Relaxed point defects in CaPtO3 (Cmcm)

Each is one defect in a periodic cell, named by the atoms that it adds and removes. Nearby atoms may have rearranged, and its site needn't be the most stable one. Unless it was free, the lattice is the bulk crystal's, which may come from another functional.

N in place of one O atom (Ca32NO95Pt32, charge -1), relaxed in r2SCAN:
160
Lattice="-12.5664 0 0 -6.2832 -9.8912 7.3502 -6.2832 9.8912 7.3502" pbc="T T T"
Pt -12.566 0.003 0.002
O -12.565 -0.831 1.834
O -9.421 -0.835 1.833
O -6.282 -0.833 1.835
O -3.142 -0.835 1.833
Ca -9.429 2.468 1.849
Ca -6.283 2.464 1.848
Ca -3.138 2.468 1.848
Ca -12.566 2.487 1.861
O -12.566 -3.675 3.325
O -9.425 -3.676 3.325
O -6.283 -3.678 3.325
O -3.141 -3.676 3.325
O -14.145 1.251 3.324
O -10.987 1.25 3.325
O -7.854 1.257 3.324
O -4.711 1.257 3.324
Pt -14.137 -4.945 3.675
Pt -10.996 -4.945 3.675
Pt -7.855 -4.946 3.678
Pt -4.711 -4.946 3.678
Pt -12.566 -0.009 3.673
Pt -9.423 -0.015 3.674
Pt -6.283 -0.012 3.675
Pt -3.142 -0.015 3.674
Pt -14.122 4.926 3.68
Pt -11.011 4.926 3.681
O -14.136 -1.284 4.021
O -10.996 -1.284 4.021
O -7.847 -1.288 4.025
O -4.719 -1.288 4.024
O -6.283 3.648 4.028
O -15.714 3.675 4.022
N -12.566 3.662 4.019
O -9.418 3.675 4.022
Ca -17.278 -7.402 5.522
Ca -14.137 -7.407 5.517
Ca -10.997 -7.407 5.517
Ca -7.856 -7.402 5.522
O -14.137 -4.119 5.511
O -10.998 -4.119 5.511
O -7.854 -4.114 5.509
O -4.714 -4.114 5.509
Ca -15.709 -2.461 5.515
Ca -12.567 -2.46 5.516
Ca -9.424 -2.461 5.515
Ca -6.284 -2.461 5.518
O -15.704 0.816 5.508
O -12.567 0.811 5.512
O -9.43 0.816 5.508
O -6.284 0.814 5.513
Ca -14.118 2.499 5.49
Ca -11.014 2.499 5.49
Ca -7.858 2.481 5.501
Ca -4.708 2.481 5.5
O -14.146 5.755 5.515
O -10.988 5.756 5.516
O -7.844 5.767 5.515
O -4.723 5.767 5.515
Ca -12.566 7.404 5.505
O -15.706 -6.215 7
O -12.567 -6.218 7.003
O -9.427 -6.215 7
O -6.284 -6.21 6.998
O -17.277 -1.276 7.009
O -14.137 -1.271 7.004
O -10.996 -1.271 7.004
O -7.856 -1.276 7.009
O -15.709 3.673 7.005
O -9.422 3.673 7.006
O -6.283 3.669 7.005
O -17.28 8.62 6.999
O -14.135 8.614 6.997
O -10.998 8.614 6.998
O -7.853 8.62 6.999
O -12.566 3.666 7.05
Pt -17.278 -4.942 7.346
Pt -7.855 -4.941 7.346
Pt -17.28 4.943 7.349
Pt -7.852 4.943 7.35
Pt -15.707 9.888 7.349
Pt -12.566 9.887 7.348
Pt -9.425 9.888 7.349
Pt -14.137 -4.944 7.35
Pt -10.996 -4.944 7.35
Pt -18.85 -0.008 7.355
Pt -15.708 0 7.35
Pt -12.566 0.001 7.352
Pt -9.425 0 7.35
Pt -14.136 4.941 7.356
Pt -10.996 4.941 7.356
O -17.275 -8.622 7.7
O -14.136 -8.622 7.7
O -10.996 -8.623 7.7
O -7.858 -8.622 7.7
O -18.85 -3.673 7.699
O -15.706 -3.671 7.69
O -12.567 -3.673 7.698
O -9.427 -3.671 7.69
O -17.28 1.269 7.696
O -14.137 1.271 7.698
O -10.995 1.271 7.699
O -7.852 1.269 7.697
O -18.849 6.217 7.697
O -15.71 6.218 7.692
O -12.566 6.215 7.701
O -9.421 6.217 7.692
O -17.263 -5.767 9.175
O -14.132 -5.766 9.186
O -10.999 -5.766 9.186
O -7.869 -5.767 9.175
Ca -20.433 -2.505 9.218
Ca -17.265 -2.505 9.218
Ca -14.134 -2.476 9.2
Ca -10.998 -2.476 9.2
O -18.848 -0.834 9.192
O -15.71 -0.816 9.191
O -12.565 -0.806 9.197
O -9.421 -0.816 9.191
Ca -18.849 2.461 9.184
Ca -15.708 2.461 9.183
Ca -12.566 2.464 9.191
Ca -9.424 2.461 9.183
O -20.418 4.12 9.189
O -17.278 4.12 9.189
O -14.142 4.117 9.197
O -10.989 4.117 9.197
Ca -17.278 7.405 9.181
Ca -14.136 7.402 9.182
Ca -10.995 7.402 9.182
Ca -7.853 7.405 9.181
O -18.849 -3.675 10.682
O -12.566 -3.667 10.678
O -15.632 -3.608 10.662
O -9.5 -3.609 10.66
O -20.417 1.276 10.676
O -17.281 1.276 10.676
O -14.144 1.29 10.681
O -10.988 1.29 10.681
Pt -14.134 -4.941 11.024
Pt -10.998 -4.941 11.023
Pt -21.991 0.01 11.028
Pt -18.849 0.001 11.025
Pt -15.708 0.01 11.027
Pt -12.566 0.024 11.031
O -20.421 -1.264 11.377
O -17.278 -1.264 11.377
O -14.128 -1.244 11.381
O -11.005 -1.245 11.381
O -21.988 3.675 11.377
O -18.849 3.675 11.374
O -15.711 3.675 11.377
O -12.566 3.676 11.378
Ca -21.993 -2.479 12.836
Ca -15.705 -2.479 12.836
Ca -12.566 -2.46 12.856
O -21.992 0.831 12.866
O -18.851 0.826 12.863
O -15.71 0.831 12.866
O -12.568 0.84 12.87

N in place of one O atom (Ca32NO95Pt32, charge +1), loosely relaxed in r2SCAN:
160
Lattice="-12.5664 0 0 -6.2832 -9.8912 7.3502 -6.2832 9.8912 7.3502" pbc="T T T"
Ca -7.854 -2.475 1.84
Ca -4.711 -2.475 1.839
O -12.565 -0.82 1.834
O -9.427 -0.817 1.835
O -6.281 -0.815 1.838
O -3.136 -0.817 1.835
Ca -9.417 2.456 1.836
Ca -6.282 2.462 1.836
Ca -3.147 2.456 1.836
O -12.567 -3.677 3.329
O -9.423 -3.675 3.327
O -6.283 -3.675 3.325
O -3.144 -3.675 3.326
O -14.127 1.284 3.325
O -11.005 1.285 3.325
O -7.854 1.275 3.329
O -4.712 1.276 3.329
Pt -14.138 -4.946 3.675
Pt -10.995 -4.946 3.675
Pt -12.566 0.002 3.67
Pt -9.427 0.004 3.67
Pt -6.283 0.004 3.675
Pt -3.14 0.003 3.671
Pt -14.104 4.935 3.699
Pt -11.028 4.935 3.698
Pt -7.861 4.935 3.676
Pt -4.705 4.934 3.676
O -14.136 -1.269 4.018
O -10.997 -1.269 4.019
O -7.858 -1.266 4.019
O -4.71 -1.266 4.019
O -15.686 3.67 4.036
O -9.446 3.67 4.036
O -6.283 3.679 4.032
N -12.566 3.835 4.119
Ca -14.136 -7.407 5.511
Ca -10.997 -7.407 5.511
Ca -7.856 -7.41 5.506
Ca -4.711 -7.41 5.506
O -14.14 -4.128 5.514
O -10.995 -4.126 5.515
O -7.854 -4.131 5.513
O -4.714 -4.13 5.513
Ca -15.705 -2.463 5.51
Ca -12.567 -2.468 5.512
Ca -9.428 -2.464 5.51
Ca -6.284 -2.46 5.51
O -15.724 0.808 5.514
O -12.567 0.807 5.514
O -9.411 0.808 5.514
O -6.285 0.818 5.514
Ca -14.157 2.435 5.54
Ca -10.978 2.435 5.541
Ca -7.849 2.477 5.52
Ca -4.719 2.477 5.52
O -14.151 5.792 5.508
O -10.982 5.793 5.507
O -7.857 5.765 5.509
O -4.71 5.766 5.51
O -15.712 -6.216 7.005
O -12.566 -6.217 7.006
O -9.42 -6.216 7.005
O -6.283 -6.215 7.004
O -17.279 -1.272 7.003
O -14.138 -1.276 7.005
O -10.996 -1.276 7.005
O -7.855 -1.272 7.003
O -15.705 3.675 7.002
O -12.566 3.699 6.95
O -9.428 3.675 7.002
O -6.283 3.676 7.004
O -17.279 8.62 7.002
O -14.14 8.624 7.003
O -10.993 8.624 7.003
O -7.853 8.62 7.002
Pt -15.708 -9.888 7.349
Pt -9.424 -9.888 7.349
Pt -17.278 -4.943 7.35
Pt -17.277 4.944 7.35
Pt -7.855 4.944 7.349
Pt -14.142 4.955 7.343
Pt -10.991 4.954 7.342
Pt -12.566 -9.886 7.351
Pt -14.138 -4.948 7.352
Pt -10.994 -4.948 7.352
Pt -7.854 -4.943 7.351
Pt -15.71 -0.005 7.354
Pt -12.567 -0.007 7.356
Pt -9.424 -0.004 7.354
Pt -6.284 -0.001 7.351
O -17.281 -8.617 7.694
O -14.137 -8.618 7.696
O -10.994 -8.618 7.696
O -7.851 -8.617 7.694
O -18.849 -3.67 7.699
O -15.709 -3.673 7.695
O -12.566 -3.679 7.697
O -9.423 -3.673 7.695
O -17.278 1.268 7.7
O -14.136 1.267 7.703
O -10.997 1.266 7.704
O -7.855 1.268 7.7
O -18.849 6.213 7.695
O -15.705 6.216 7.697
O -12.566 6.226 7.686
O -9.428 6.215 7.696
Ca -18.849 -7.443 9.137
O -20.425 -5.762 9.199
O -17.272 -5.763 9.198
O -14.138 -5.773 9.191
O -10.992 -5.774 9.191
Ca -17.272 -2.471 9.178
Ca -14.133 -2.486 9.186
Ca -10.999 -2.485 9.186
Ca -7.859 -2.471 9.179
O -18.848 -0.82 9.188
O -15.701 -0.822 9.189
O -12.566 -0.826 9.191
O -9.428 -0.822 9.189
Ca -18.849 2.464 9.19
Ca -15.709 2.464 9.191
Ca -12.566 2.454 9.192
Ca -9.423 2.464 9.191
O -17.277 4.125 9.187
O -14.127 4.13 9.177
O -11.004 4.129 9.177
O -7.854 4.126 9.187
Ca -20.418 7.408 9.189
Ca -17.279 7.408 9.189
O -15.7 -3.707 10.647
O -9.432 -3.707 10.648
O -12.566 -3.697 10.678
O -18.849 -3.648 10.686
O -20.42 1.27 10.678
O -17.278 1.27 10.678
O -14.136 1.271 10.678
O -10.996 1.271 10.677
Pt -18.849 0.001 11.024
Pt -15.706 0.002 11.024
Pt -12.566 0 11.024
Pt -9.426 0.002 11.024
Pt -14.136 4.945 11.021
Pt -10.997 4.945 11.021
O -20.422 -1.273 11.37
O -17.277 -1.273 11.37
O -14.135 -1.273 11.37
O -10.998 -1.273 11.371
O -21.994 3.676 11.369
O -18.85 3.677 11.373
O -15.705 3.676 11.37
O -12.566 3.674 11.368
Ca -12.566 -2.466 12.861
Ca -22.006 -2.448 12.854
Ca -18.849 -2.426 12.874
Ca -15.693 -2.447 12.854
O -21.992 0.82 12.861
O -18.85 0.82 12.861
O -15.709 0.821 12.861
O -12.568 0.819 12.861
Pt -12.566 -0.001 14.697

N in place of one O atom (Ca32NO95Pt32, atomic moments summing to 0.8 μB), loosely relaxed in r2SCAN:
160
Lattice="-12.5664 0 0 -6.2832 -9.8912 7.3502 -6.2832 9.8912 7.3502" pbc="T T T"
O -12.565 -0.826 1.834
O -9.426 -0.825 1.835
O -6.282 -0.824 1.837
O -3.139 -0.825 1.835
Ca -9.424 2.466 1.843
Ca -6.284 2.466 1.843
Ca -3.143 2.466 1.843
O -12.567 -3.674 3.328
O -9.424 -3.674 3.328
O -6.284 -3.673 3.328
O -3.142 -3.674 3.328
O -14.133 1.272 3.325
O -11 1.273 3.324
O -7.855 1.267 3.326
O -4.712 1.268 3.326
Pt -14.138 -4.945 3.676
Pt -10.996 -4.945 3.676
Pt -7.854 -4.946 3.674
Pt -4.713 -4.945 3.674
Pt -12.565 -0.003 3.671
Pt -9.427 -0.002 3.671
Pt -6.283 -0.001 3.675
Pt -3.141 -0.002 3.671
Pt -14.117 4.939 3.692
Pt -11.017 4.941 3.692
Pt -7.854 4.941 3.676
Pt -4.713 4.941 3.677
O -14.137 -1.273 4.021
O -10.996 -1.275 4.021
O -7.856 -1.272 4.022
O -4.712 -1.273 4.022
O -15.699 3.676 4.031
O -9.435 3.676 4.031
O -6.284 3.658 4.03
N -12.566 3.778 4.092
Ca -14.137 -7.405 5.514
Ca -10.997 -7.406 5.514
Ca -7.857 -7.406 5.51
Ca -4.711 -7.406 5.51
O -14.138 -4.122 5.513
O -10.997 -4.122 5.513
O -7.855 -4.124 5.513
O -4.714 -4.124 5.513
Ca -15.707 -2.464 5.514
Ca -12.567 -2.465 5.515
Ca -9.427 -2.464 5.514
Ca -6.284 -2.463 5.516
O -15.723 0.812 5.512
O -12.568 0.812 5.513
O -9.413 0.811 5.512
O -6.285 0.82 5.514
Ca -14.156 2.452 5.529
Ca -10.978 2.451 5.529
Ca -7.849 2.483 5.509
Ca -4.718 2.483 5.509
O -14.147 5.787 5.516
O -10.988 5.786 5.516
O -7.854 5.769 5.513
O -4.714 5.769 5.513
O -15.71 -6.218 7.005
O -12.567 -6.217 7.006
O -9.424 -6.218 7.005
O -6.284 -6.219 7
O -17.279 -1.275 7.007
O -14.139 -1.275 7.006
O -10.996 -1.275 7.006
O -7.855 -1.275 7.007
O -15.708 3.675 7.003
O -12.566 3.686 6.978
O -9.426 3.676 7.003
O -6.284 3.675 7.005
O -17.279 8.62 7
O -14.138 8.622 7.002
O -10.995 8.622 7.002
O -7.854 8.62 7
Pt -15.708 -9.89 7.349
Pt -9.425 -9.89 7.349
Pt -17.278 4.945 7.35
Pt -14.14 4.95 7.347
Pt -7.855 4.946 7.35
Pt -10.993 4.952 7.349
Pt -12.566 -9.888 7.351
Pt -17.281 -4.947 7.351
Pt -14.139 -4.946 7.352
Pt -10.995 -4.946 7.352
Pt -7.853 -4.948 7.351
Pt -18.85 -0.004 7.352
Pt -15.71 -0.003 7.354
Pt -12.567 -0.004 7.354
Pt -9.423 -0.003 7.354
O -17.278 -8.62 7.694
O -14.138 -8.619 7.699
O -10.995 -8.619 7.699
O -7.854 -8.62 7.694
O -18.85 -3.675 7.702
O -15.711 -3.676 7.694
O -12.567 -3.677 7.699
O -9.423 -3.676 7.694
O -17.28 1.27 7.699
O -14.138 1.267 7.701
O -10.995 1.267 7.701
O -7.853 1.27 7.699
O -18.85 6.217 7.696
O -15.708 6.219 7.697
O -12.567 6.222 7.694
O -9.424 6.219 7.697
Ca -18.849 -7.45 9.145
O -20.411 -5.774 9.192
O -17.287 -5.775 9.192
O -14.138 -5.771 9.189
O -10.994 -5.771 9.189
Ca -17.27 -2.485 9.198
Ca -14.137 -2.486 9.196
Ca -10.996 -2.486 9.196
Ca -7.863 -2.485 9.198
O -18.849 -0.826 9.19
O -15.705 -0.821 9.191
O -12.566 -0.822 9.193
O -9.426 -0.821 9.191
Ca -18.85 2.464 9.188
Ca -15.709 2.465 9.188
Ca -12.566 2.462 9.186
Ca -9.424 2.465 9.188
O -20.42 4.123 9.189
O -17.278 4.123 9.189
O -14.134 4.124 9.184
O -10.998 4.124 9.184
Ca -17.279 7.407 9.187
Ca -14.137 7.41 9.187
Ca -10.995 7.41 9.187
Ca -7.853 7.406 9.187
O -18.85 -3.651 10.688
O -15.675 -3.657 10.659
O -12.567 -3.682 10.679
O -9.458 -3.657 10.659
O -20.42 1.276 10.677
O -17.279 1.276 10.677
O -14.138 1.281 10.676
O -10.995 1.281 10.676
Pt -18.85 0.004 11.025
Pt -15.707 0.008 11.025
Pt -12.566 0.01 11.026
Pt -9.427 0.008 11.025
O -20.422 -1.263 11.374
O -17.278 -1.263 11.374
O -14.133 -1.258 11.375
O -11.001 -1.258 11.375
O -21.991 3.676 11.372
O -18.85 3.676 11.373
O -15.708 3.675 11.372
O -12.566 3.675 11.37
Ca -22.001 -2.458 12.846
Ca -15.699 -2.458 12.846
Ca -12.567 -2.465 12.856
Ca -18.85 -2.445 12.866
O -21.992 0.827 12.863
O -18.851 0.827 12.863
O -15.71 0.827 12.863
O -12.568 0.83 12.863
Pt -12.566 -0.001 14.697
